Relaxed structures from a DFT study of SiHOC(CH3)(CHC(CH3)(O)) adsorbed on Co/Si-terminated CoSi(100)

They can include metastable forms and reference structures, such as a clean host or a free molecule. Learned potentials proposed many of the starting structures, and made any amorphous part.

A slab (C5Co48H8O2Si49), relaxed in rev-vdW-DF2 with the first 48 atoms held:
112
Lattice="12.4992 0 0 -3.1248 9.3744 0 0 0 25" pbc="T T F"
Co 0 2.219 6
Co 6.25 2.219 6
Co 3.125 5.344 6
Co 9.374 5.344 6
Co 0 8.469 6
Co 6.25 8.469 6
Si 0.983 0 6.055
Si 7.232 0 6.055
Si 4.107 3.125 6.055
Si 10.357 3.125 6.055
Si 0.983 6.25 6.055
Si 7.232 6.25 6.055
Si 4.687 0.58 6.874
Si 10.937 0.58 6.874
Co 2.468 1.562 6.929
Co 8.718 1.562 6.929
Si 1.562 3.704 6.874
Si 7.812 3.704 6.874
Co -0.657 4.687 6.929
Co 5.593 4.687 6.929
Si -1.562 6.829 6.874
Si 4.687 6.829 6.874
Co 2.468 7.812 6.929
Co 8.718 7.812 6.929
Co 4.687 2.468 8.21
Co 10.937 2.468 8.21
Co 1.562 5.593 8.21
Co 7.812 5.593 8.21
Co -1.562 8.718 8.21
Co 4.687 8.718 8.21
Si 0.58 1.562 8.264
Si 6.829 1.562 8.264
Si 3.704 4.687 8.264
Si 9.954 4.687 8.264
Si 0.58 7.812 8.264
Si 6.829 7.812 8.264
Co 5.344 0 9.139
Co 11.594 0 9.139
Si 3.125 0.983 9.084
Si 9.374 0.983 9.084
Co 2.219 3.125 9.139
Co 8.469 3.125 9.139
Si 0 4.107 9.084
Si 6.25 4.107 9.084
Co -0.906 6.25 9.139
Co 5.344 6.25 9.139
Si 3.125 7.232 9.084
Si 9.374 7.232 9.084
Co 0.009 2.206 10.424
Co 6.261 2.221 10.429
Co 3.133 5.338 10.423
Co 9.385 5.353 10.4
Co 0.021 8.463 10.425
Co 6.265 8.475 10.418
Si 0.99 0.004 10.49
Si 7.232 0.017 10.5
Si 4.109 3.123 10.505
Si 10.357 3.103 10.49
Si 0.984 6.242 10.496
Si 7.229 6.264 10.47
Si 10.947 0.531 11.33
Si 4.702 0.575 11.307
Co 2.494 1.537 11.305
Si 1.563 3.686 11.304
Si 7.812 3.697 11.31
Co -0.644 4.639 11.334
Co 5.603 4.666 11.314
Si -1.529 6.835 11.296
Si 4.687 6.818 11.297
Co 2.483 7.785 11.312
Co 8.737 7.813 11.325
Co 8.715 1.565 11.353
Co 10.963 2.363 12.618
Co 4.76 2.498 12.635
Si 9.934 4.79 12.647
Co 1.602 5.606 12.613
Co 7.827 5.641 12.563
Co -1.507 8.743 12.607
Co 4.738 8.739 12.593
Si 0.602 1.508 12.844
Si 6.864 7.816 12.802
Si 6.892 1.586 12.934
Si 3.732 4.674 12.873
Si 0.606 7.784 12.859
Co 2.2 3.06 13.407
Co -0.941 6.191 13.427
Co 5.337 6.212 13.41
Co 2.222 9.327 13.4
Si 3.229 0.947 13.459
Co 8.55 3.177 13.509
Si 0.095 4.076 13.522
Si 6.36 4.111 13.482
Si 3.224 7.195 13.463
Si 9.475 7.175 13.471
Si 9.356 0.933 13.59
Co 8.488 9.221 13.634
Si 10.568 3.274 14.637
H 8.979 3.479 15.11
O 9.378 0.514 15.255
H 6.134 7.199 15.41
C 7.34 9.005 15.364
C 11.75 0.174 15.754
H 1.401 2.472 15.768
O 11.174 2.496 16.032
C 6.926 7.703 16.001
C -0.443 1.492 16.094
H 7.769 7.007 16.114
H 9.379 8.821 16.065
C 0.902 1.884 16.58
H 1.537 1.022 16.813
H 6.493 7.924 16.991
H 0.822 2.557 17.446

A slab (C5Co48H8O2Si49), relaxed in rev-vdW-DF2 with the first 48 atoms held:
112
Lattice="12.4992 0 0 -3.1248 9.3744 0 0 0 25" pbc="T T F"
Co 0 2.219 6
Co 6.25 2.219 6
Co 3.125 5.344 6
Co 9.374 5.344 6
Co 0 8.469 6
Co 6.25 8.469 6
Si 0.983 0 6.055
Si 7.232 0 6.055
Si 4.107 3.125 6.055
Si 10.357 3.125 6.055
Si 0.983 6.25 6.055
Si 7.232 6.25 6.055
Si 4.687 0.58 6.874
Si 10.937 0.58 6.874
Co 2.468 1.562 6.929
Co 8.718 1.562 6.929
Si 1.562 3.704 6.874
Si 7.812 3.704 6.874
Co -0.657 4.687 6.929
Co 5.593 4.687 6.929
Si -1.562 6.829 6.874
Si 4.687 6.829 6.874
Co 2.468 7.812 6.929
Co 8.718 7.812 6.929
Co 4.687 2.468 8.21
Co 10.937 2.468 8.21
Co 1.562 5.593 8.21
Co 7.812 5.593 8.21
Co -1.562 8.718 8.21
Co 4.687 8.718 8.21
Si 0.58 1.562 8.264
Si 6.829 1.562 8.264
Si 3.704 4.687 8.264
Si 9.954 4.687 8.264
Si 0.58 7.812 8.264
Si 6.829 7.812 8.264
Co 5.344 0 9.139
Co 11.594 0 9.139
Si 3.125 0.983 9.084
Si 9.374 0.983 9.084
Co 2.219 3.125 9.139
Co 8.469 3.125 9.139
Si 0 4.107 9.084
Si 6.25 4.107 9.084
Co -0.906 6.25 9.139
Co 5.344 6.25 9.139
Si 3.125 7.232 9.084
Si 9.374 7.232 9.084
Co 0.011 2.207 10.421
Co 6.26 2.216 10.429
Co 3.139 5.333 10.418
Co 9.393 5.359 10.428
Co 0.009 8.464 10.412
Co 6.269 8.479 10.433
Si 7.226 0.006 10.478
Si 4.11 3.121 10.497
Si 10.36 3.135 10.468
Si 0.984 6.246 10.486
Si 7.241 6.269 10.496
Si -2.151 9.364 10.515
Si 4.689 0.566 11.299
Si 10.947 0.587 11.333
Co 2.493 1.522 11.311
Co 8.724 1.578 11.331
Si 1.575 3.687 11.293
Si 7.823 3.705 11.317
Co -0.63 4.655 11.296
Co 5.617 4.652 11.311
Si -1.544 6.836 11.285
Si 4.694 6.785 11.292
Co 2.473 7.782 11.302
Co 8.72 7.828 11.416
Co 4.735 2.487 12.623
Co 11.052 2.533 12.608
Co 1.629 5.607 12.591
Co 7.846 5.598 12.595
Co -1.539 8.71 12.64
Co 4.659 8.668 12.567
Si 0.633 1.522 12.826
Si 6.836 1.571 12.846
Si 9.973 4.735 12.784
Si 0.609 7.806 12.848
Si 6.865 7.788 12.826
Si 3.75 4.669 12.866
Si 9.22 0.75 13.371
Co 2.22 3.064 13.393
Co -0.868 6.193 13.363
Co 5.346 6.192 13.412
Co 2.213 9.319 13.392
Si 3.216 0.929 13.474
Co 8.544 3.046 13.542
Si 0.133 4.091 13.457
Si 6.344 4.086 13.494
Si 3.198 7.161 13.473
Si 9.523 7.103 13.598
Co 11.398 0.2 13.698
Si 10.33 2.321 14.652
H 8.94 3.239 15.108
O 8.914 7.246 15.188
C 8.266 8.481 15.376
C 12.353 0.181 15.7
H 6.289 7.677 15.706
H -2.232 9.212 15.716
H 1.042 3.092 16.144
C -0.312 1.452 16.217
O 11.007 2.155 16.186
C 7.036 8.297 16.23
H 6.574 9.256 16.502
C 0.807 2.231 16.802
H 1.71 1.623 16.924
H 7.323 7.765 17.153
H 0.504 2.65 17.775

A slab (C5Co48H8O2Si49), relaxed in rev-vdW-DF2 with the first 48 atoms held:
112
Lattice="12.4992 0 0 -3.1248 9.3744 0 0 0 25" pbc="T T F"
Co 0 2.219 6
Co 6.25 2.219 6
Co 3.125 5.344 6
Co 9.374 5.344 6
Co 0 8.469 6
Co 6.25 8.469 6
Si 0.983 0 6.055
Si 7.232 0 6.055
Si 4.107 3.125 6.055
Si 10.357 3.125 6.055
Si 0.983 6.25 6.055
Si 7.232 6.25 6.055
Si 4.687 0.58 6.874
Si 10.937 0.58 6.874
Co 2.468 1.562 6.929
Co 8.718 1.562 6.929
Si 1.562 3.704 6.874
Si 7.812 3.704 6.874
Co -0.657 4.687 6.929
Co 5.593 4.687 6.929
Si -1.562 6.829 6.874
Si 4.687 6.829 6.874
Co 2.468 7.812 6.929
Co 8.718 7.812 6.929
Co 4.687 2.468 8.21
Co 10.937 2.468 8.21
Co 1.562 5.593 8.21
Co 7.812 5.593 8.21
Co -1.562 8.718 8.21
Co 4.687 8.718 8.21
Si 0.58 1.562 8.264
Si 6.829 1.562 8.264
Si 3.704 4.687 8.264
Si 9.954 4.687 8.264
Si 0.58 7.812 8.264
Si 6.829 7.812 8.264
Co 5.344 0 9.139
Co 11.594 0 9.139
Si 3.125 0.983 9.084
Si 9.374 0.983 9.084
Co 2.219 3.125 9.139
Co 8.469 3.125 9.139
Si 0 4.107 9.084
Si 6.25 4.107 9.084
Co -0.906 6.25 9.139
Co 5.344 6.25 9.139
Si 3.125 7.232 9.084
Si 9.374 7.232 9.084
Co 0.01 2.211 10.42
Co 6.264 2.227 10.432
Co 3.131 5.337 10.426
Co 9.384 5.357 10.413
Co 0.02 8.467 10.424
Co 6.26 8.461 10.414
Si 0.989 0.008 10.487
Si 7.23 0.013 10.487
Si 4.109 3.127 10.504
Si 10.356 3.118 10.479
Si 0.982 6.239 10.501
Si 7.232 6.251 10.481
Si 10.947 0.527 11.305
Si 4.701 0.578 11.304
Co 2.493 1.537 11.304
Co 8.71 1.555 11.34
Si 1.559 3.683 11.315
Si 7.825 3.696 11.323
Co -0.632 4.635 11.35
Co 5.611 4.666 11.325
Si -1.528 6.834 11.29
Si 4.688 6.807 11.295
Co 2.478 7.785 11.31
Co 8.731 7.814 11.341
Co 10.952 2.354 12.566
Co 4.762 2.503 12.632
Co 1.599 5.6 12.621
Co 7.847 5.634 12.595
Co 4.716 8.72 12.573
Co -1.507 8.754 12.599
Si 9.963 4.755 12.683
Si 6.85 7.8 12.771
Si 0.598 1.532 12.854
Si 6.889 1.591 12.907
Si 3.73 4.673 12.864
Si 0.613 7.801 12.875
Co 2.201 3.066 13.409
Co -0.924 6.218 13.388
Co 5.336 6.207 13.433
Co 2.227 9.336 13.399
Si 9.357 0.89 13.544
Si 3.233 0.957 13.456
Co 8.58 3.137 13.516
Si 6.378 4.101 13.498
Si 3.204 7.187 13.452
Si 9.497 7.189 13.452
Si 0.076 4.086 13.611
Co 8.494 9.287 13.623
Si 10.674 3.04 14.69
H 9.148 3.454 15.126
O 8.914 0.323 15.202
H 5.622 6.948 15.426
C 11.84 0.727 15.526
C 7.98 8.855 15.636
C 6.571 8.791 15.742
H 1.296 1.615 15.758
O 11.124 1.898 15.836
H -1.857 9.217 15.964
H 8.52 8.006 16.066
C 0.71 0.769 16.153
C 5.884 7.617 16.311
H 4.92 7.889 16.758
H 6.504 7.029 16.998
H 0.599 0.92 17.241
